Relaxed surfaces of AgYScGaO5 (P31m)

Miller indices refer to the conventional cell with roughly a = 5.8 Å, c = 11.9 Å. A slab's termination, or an adsorbate's site, needn't be the most stable one. Unless it was free, the lattice is the bulk crystal's, which may come from another functional.

A (11-20) slab (12 Ag, 12 Ga, 60 O, 12 Sc and 12 Y atoms), relaxed in r2SCAN with the first 39 atoms held:
108
Lattice="10.111 0 0 0 12.0278 0 0 0 26.2439" pbc="T T F"
Sc 3.37 2.957 11.583
Sc 6.741 2.957 11.583
Y 0 3.195 11.583
O 0 5.629 11.583
O 3.37 6.15 11.583
O 6.741 6.15 11.583
Y 3.37 8.779 11.583
Y 6.741 8.779 11.583
Sc 0 9.044 11.583
O 5.055 4.046 12.358
O 1.511 7.845 12.455
O 8.6 7.845 12.455
Ga 1.686 5.948 12.556
Ga 5.055 5.948 12.555
Ga 8.425 5.948 12.556
O 1.856 4.046 12.654
O 8.255 4.046 12.654
O 5.055 7.845 12.756
O 3.332 2.036 13.506
O 6.779 2.036 13.506
O 0 9.933 13.488
O 3.406 9.933 13.549
O 6.705 9.933 13.549
Ag 0 11.995 13.526
Ag 3.372 11.995 13.53
Ag 6.739 11.995 13.53
O 0 2.036 13.573
Sc 1.685 2.957 14.501
Sc 8.426 2.957 14.501
Y 5.055 3.195 14.501
O 5.055 5.629 14.501
O 1.685 6.15 14.501
O 8.426 6.15 14.501
Y 1.685 8.779 14.501
Y 8.426 8.779 14.501
Sc 5.055 9.044 14.501
O 0 4.046 15.277
O 3.544 7.845 15.374
O 6.567 7.845 15.374
O 0 9.648 7.681
Ag 3.344 0.014 7.947
Ag 6.767 0.014 7.947
O 3.292 2.079 7.926
O 6.819 2.079 7.926
O 3.397 10 7.953
O 6.714 10 7.953
Ag 0 11.69 7.956
O 0 1.705 8.223
Y 1.718 8.696 8.607
Y 8.393 8.696 8.607
Y 5.055 3.181 8.69
O 1.696 6.269 8.729
O 8.415 6.269 8.729
Sc 1.65 2.718 8.838
Sc 8.461 2.718 8.838
O 5.055 5.461 8.811
Sc 5.055 9.258 8.786
O 0 4.005 9.464
Ga 0 5.961 9.521
Ga 3.369 5.938 9.552
Ga 6.742 5.938 9.552
O 3.638 7.868 9.578
O 6.473 7.868 9.578
O 3.097 4.004 9.849
O 7.014 4.004 9.849
O 0 7.886 9.917
Ag 5.055 0.016 10.644
Ag 1.692 11.921 10.647
Ag 8.419 11.921 10.647
O 5.055 2.064 10.709
O 1.668 9.884 10.66
O 8.443 9.884 10.66
O 5.055 10.003 10.734
O 1.711 1.947 10.784
O 8.4 1.947 10.784
Ga 3.375 5.963 15.346
Ga 6.736 5.963 15.346
Ga 0 5.928 15.356
O 3.205 4.056 15.588
O 6.906 4.056 15.588
O 0 7.817 15.722
Ag 1.685 11.931 16.323
Ag 8.426 11.931 16.323
Ag 5.055 11.978 16.324
O 1.742 2.05 16.568
O 5.055 2.095 16.638
O 8.369 2.05 16.568
O 5.055 9.849 16.64
O 1.629 9.812 16.726
O 8.482 9.812 16.726
O 0 5.626 17.288
O 3.367 6.137 17.279
O 6.744 6.137 17.279
Sc 3.373 3.16 17.356
Sc 6.738 3.16 17.356
Y 0 3.259 17.377
Y 3.362 8.585 17.468
Y 6.749 8.585 17.468
Sc 0 8.728 17.479
Ga 1.687 5.897 18.19
Ga 5.055 5.931 18.199
Ga 8.424 5.897 18.19
O 5.055 4.13 18.313
O 1.855 4.102 18.492
O 8.256 4.102 18.492
O 1.53 7.673 18.522
O 8.581 7.673 18.522
O 5.055 7.687 18.7

A (10-10) slab (9 Ag, 9 Ga, 45 O, 9 Sc and 9 Y atoms), relaxed in r2SCAN:
81
Lattice="5.8376 0 0 0 12.0278 0 0 0 29.1237" pbc="T T F"
O 4.102 4.094 7.713
O 3.748 7.693 7.778
Y 0.07 8.534 7.81
O 0.119 6.187 7.936
O 1.745 9.932 7.881
O 1.645 2.033 7.957
Ga 4.099 5.913 8.044
Ag 1.722 11.987 8.02
Sc 5.785 2.995 8.142
Sc 2.914 9.014 9.293
O 4.859 9.816 9.281
Y 2.871 3.161 9.46
O 1.2 7.866 9.534
Ag 4.882 11.905 9.5
O 4.848 1.988 9.589
O 0.761 4.048 9.614
O 2.925 5.602 9.59
Ga 1.026 5.967 9.561
O 3.828 7.862 10.968
O 2.023 9.946 11.074
Ga 3.917 5.965 11.231
O 0.023 6.165 11.217
Y 0.012 8.86 11.152
Ag 1.978 11.999 11.154
O 1.918 2.04 11.266
Sc 5.826 2.951 11.292
O 4.003 4.049 11.392
O 1.075 4.076 12.724
Y 2.936 8.81 12.832
O 4.841 2.046 12.888
Sc 2.918 2.982 12.881
Ga 0.983 5.997 12.881
O 2.923 6.196 12.885
O 4.904 9.964 12.891
Ag 4.867 12.014 12.899
O 0.88 7.901 13.024
O 1.988 2.063 14.562
Y 0.005 3.248 14.562
O 3.7 4.093 14.562
O 0.014 5.685 14.562
Ga 3.899 5.997 14.562
O 4.101 7.892 14.562
Sc 0.021 9.069 14.562
O 1.93 9.955 14.562
Ag 1.958 12.018 14.562
O 0.88 7.901 16.1
O 4.841 2.046 16.236
Sc 2.918 2.982 16.242
Ga 0.983 5.997 16.242
O 2.923 6.196 16.239
O 4.904 9.964 16.232
Ag 4.867 12.014 16.225
Y 2.936 8.81 16.291
O 1.075 4.076 16.4
O 4.003 4.049 17.731
Sc 5.826 2.951 17.832
O 1.918 2.04 17.858
Ga 3.917 5.965 17.892
O 0.023 6.165 17.907
Y 0.012 8.86 17.971
O 2.023 9.946 18.05
Ag 1.978 11.999 17.969
O 3.828 7.862 18.155
O 4.848 1.988 19.534
O 0.761 4.048 19.509
O 2.925 5.602 19.534
Ga 1.026 5.967 19.563
O 1.2 7.866 19.59
Ag 4.882 11.905 19.624
Y 2.871 3.161 19.663
Sc 2.914 9.014 19.83
O 4.859 9.816 19.843
Sc 5.785 2.995 20.982
Ga 4.099 5.913 21.08
Ag 1.722 11.987 21.103
O 1.645 2.033 21.166
O 0.119 6.187 21.187
O 1.745 9.932 21.243
O 3.748 7.693 21.345
Y 0.07 8.534 21.314
O 4.102 4.094 21.411

A (2-1-11) slab (12 Ag, 12 Ga, 60 O, 12 Sc and 12 Y atoms), relaxed in r2SCAN with the first 46 atoms held:
108
Lattice="10.111 0 0 5.0555 12.3769 0 0 0 26.6458" pbc="T T F"
O 3.37 4.6 11.24
O 6.741 4.6 11.24
O 5.055 2.372 11.497
Ag 5.055 10.51 11.67
Ag 8.428 10.509 11.673
Ag 11.794 10.509 11.673
O 1.856 2.302 11.785
O 8.255 2.302 11.785
Y 3.37 7.154 11.859
Y 6.741 7.154 11.859
Sc 10.111 7.412 11.922
O 3.332 0.148 12.139
O 6.779 0.148 12.139
Ga 5.055 4.174 12.137
Ga 8.425 4.174 12.138
Ga 11.797 4.174 12.138
O 10.111 0.132 12.203
O 8.6 6.041 12.487
O 11.622 6.041 12.487
O 5.055 5.97 12.78
Sc 1.685 0.808 13.323
Sc 8.426 0.808 13.323
Y 5.055 1.04 13.379
O 5.055 3.405 13.953
O 3.406 7.812 14.042
O 6.705 7.812 14.042
O 10.111 7.826 13.983
O 1.685 3.912 14.076
O 8.426 3.912 14.076
O 10.111 1.684 14.333
Ag 6.739 9.82 14.51
Ag 10.111 9.821 14.506
Ag 13.483 9.82 14.51
O 3.199 1.614 14.621
O 6.912 1.614 14.621
Y 8.426 6.466 14.696
Y 11.796 6.466 14.696
Sc 5.055 6.724 14.758
Ga 3.37 3.486 14.974
Ga 6.741 3.486 14.974
Ga 10.111 3.486 14.973
O 6.779 11.837 14.975
O 10.111 11.821 15.04
O 13.443 11.837 14.975
O 3.544 5.353 15.324
O 6.567 5.353 15.324
Y 5.313 2.584 7.994
Sc 1.609 2.745 8.111
O 10.057 9.142 8.309
O 13.628 9.158 8.307
O 5.115 4.754 8.361
O 11.851 4.813 8.463
O 8.438 5.491 8.57
O 6.732 9.251 8.575
O 9.996 3.061 8.732
Ag 10.071 11.126 8.875
O 3.42 2.937 8.951
Y 8.414 7.855 8.983
Y 11.838 8.166 9.045
Ag 13.547 11.051 9.018
Ag 6.745 11.267 8.973
O 6.943 2.986 9.088
O 1.727 0.998 9.217
Sc 5.092 8.272 9.187
O 5.085 0.813 9.286
Ga 6.803 4.931 9.296
Ga 10.069 4.935 9.321
Ga 3.457 4.965 9.289
O 8.367 0.566 9.641
O 3.488 6.808 9.613
O 6.477 6.801 9.676
O 10.291 6.739 9.909
Sc 6.815 1.433 10.492
Sc 3.396 1.488 10.514
Y 10.01 1.687 10.509
O 10.104 4.124 11.16
O 5.034 8.521 11.223
O 8.474 8.478 11.186
O 11.787 8.525 11.242
O 10.121 5.251 15.659
Sc 6.615 0.071 16.091
Y 0.11 0.254 16.206
Sc 3.391 0.044 16.346
O 10.056 2.74 16.728
O 3.381 3.295 16.857
O 6.826 3.268 16.859
O 5.067 6.945 17.01
O 8.49 6.824 17.067
O 11.743 6.878 17.087
Ag 8.46 8.883 17.134
Ag 11.688 8.97 17.125
Ag 5.042 9.023 17.21
O 5.131 1.069 17.253
O 8.41 10.824 17.289
O 1.843 1.014 17.5
O 11.927 10.985 17.531
Ga 1.685 2.773 17.641
Ga 5.082 2.796 17.641
Y 3.373 5.538 17.553
Y 6.76 5.55 17.563
Sc 10.119 5.664 17.605
Ga 8.462 2.826 17.723
O 4.767 11.007 17.73
O 8.301 1.014 17.888
O 11.637 4.424 18.38
O 8.597 4.468 18.477
O 5.079 4.385 18.556
Sc 13.336 11.571 18.61
